Relaxed surfaces of Y3Pd2Au3 (P-62m)

Miller indices refer to the conventional cell with roughly a = 7.4 Å, c = 3.7 Å. A slab's termination, or an adsorbate's site, needn't be the most stable one. Unless it was free, the lattice is the bulk crystal's, which may come from another functional.

A (11-21) slab (9 Au, 6 Pd and 9 Y atoms), relaxed in RPBE with the first 10 atoms held:
24
Lattice="8.3216 0 0 -1.6515 8.1561 0 0 0 21.9498" pbc="T T F"
Au 1.743 2.131 6.752
Y 6.345 7.758 7.155
Au 5.858 4.8 7.367
Au 3.542 6.694 7.367
Y 4.673 1.65 7.572
Y 0.689 4.908 7.572
Pd 7.424 2.408 7.725
Pd 0.886 7.754 7.725
Au 3.371 4.121 9.034
Y 1.301 1.591 9.671
Au 6.7 0.427 9.744
Au -0.911 6.652 9.744
Y 6.334 3.691 10.148
Y 2.36 6.94 10.148
Pd 4.242 1.72 10.429
Pd 0.844 4.499 10.429
Au 5.014 6.131 11.707
Y 3.036 3.713 12.198
Au 2.471 0.611 12.397
Au 0.108 2.543 12.397
Y 5.854 0.735 12.613
Y -0.441 5.883 12.613
Pd 5.88 3.641 12.927
Pd 2.401 6.485 12.927

A (11-21) slab (9 Au, 6 Pd and 9 Y atoms), relaxed in RPBE with the first 14 atoms held:
24
Lattice="8.3216 0 0 -1.6515 8.1561 0 0 0 21.9498" pbc="T T F"
Pd 5.864 3.631 6.53
Pd 2.395 6.468 6.53
Y 5.796 0.744 6.832
Y -0.421 5.828 6.832
Au 2.443 0.582 7.043
Au 0.086 2.51 7.043
Y 3.022 3.695 7.239
Au 5.012 6.128 7.711
Pd 4.161 1.696 9.034
Pd 0.836 4.415 9.034
Y 6.298 3.719 9.32
Y 2.395 6.911 9.32
Au 6.695 0.43 9.66
Au -0.907 6.647 9.66
Y 1.296 1.585 9.746
Au 3.289 4.022 10.473
Pd 7.403 2.392 11.726
Pd 0.876 7.731 11.726
Y 4.666 1.622 11.886
Y 0.663 4.895 11.886
Au 5.82 4.771 12.094
Au 3.521 6.651 12.094
Y 6.331 7.741 12.28
Au 1.725 2.109 12.674

A (11-21) slab with CO added as an adsorbate (9 Au, 1 C, 1 O, 6 Pd and 9 Y atoms), relaxed in RPBE with the first 14 atoms held:
26
Lattice="8.3216 0 0 -1.6515 8.1561 0 0 0 21.9498" pbc="T T F"
Pd 5.864 3.631 6.53
Pd 2.395 6.468 6.53
Y 5.796 0.744 6.832
Y -0.421 5.828 6.832
Au 2.443 0.582 7.043
Au 0.086 2.51 7.043
Y 3.022 3.695 7.239
Au 5.012 6.128 7.711
Pd 4.161 1.696 9.034
Pd 0.836 4.415 9.034
Y 6.298 3.719 9.32
Y 2.395 6.911 9.32
Au 6.695 0.43 9.66
Au -0.907 6.647 9.66
Y 1.277 1.554 9.733
Au 3.275 4.021 10.453
Pd 7.405 2.387 11.699
Pd 0.908 7.756 11.796
Y 4.67 1.618 11.869
Au 5.752 4.718 12.036
Y 0.637 4.91 12
Au 3.533 6.642 12.055
Y 6.274 7.744 12.438
Au 1.748 2.174 12.626
C -0.081 6.554 13.529
O -0.721 7.234 14.337

A (11-21) slab with CO added as an adsorbate (9 Au, 1 C, 1 O, 6 Pd and 9 Y atoms), relaxed in RPBE with the first 10 atoms held:
26
Lattice="8.3216 0 0 -1.6515 8.1561 0 0 0 21.9498" pbc="T T F"
Au 1.743 2.131 6.752
Y 6.345 7.758 7.155
Au 5.858 4.8 7.367
Au 3.542 6.694 7.367
Y 4.673 1.65 7.572
Y 0.689 4.908 7.572
Pd 7.424 2.408 7.725
Pd 0.886 7.754 7.725
Au 3.371 4.121 9.034
Y 1.301 1.591 9.671
Au 6.698 0.419 9.716
Au -0.905 6.649 9.766
Y 6.35 3.704 10.135
Y 2.361 6.945 10.128
Pd 4.253 1.716 10.417
Pd 0.842 4.49 10.427
Au 5.057 6.172 11.678
Au 2.486 0.619 12.348
Au 0.116 2.456 12.348
Y 3.045 3.763 12.302
Y 5.911 0.772 12.595
Y -0.419 5.902 12.745
Pd 5.906 3.657 12.893
Pd 2.482 6.577 12.946
C 1.667 4.824 13.977
O 0.716 5.112 14.708
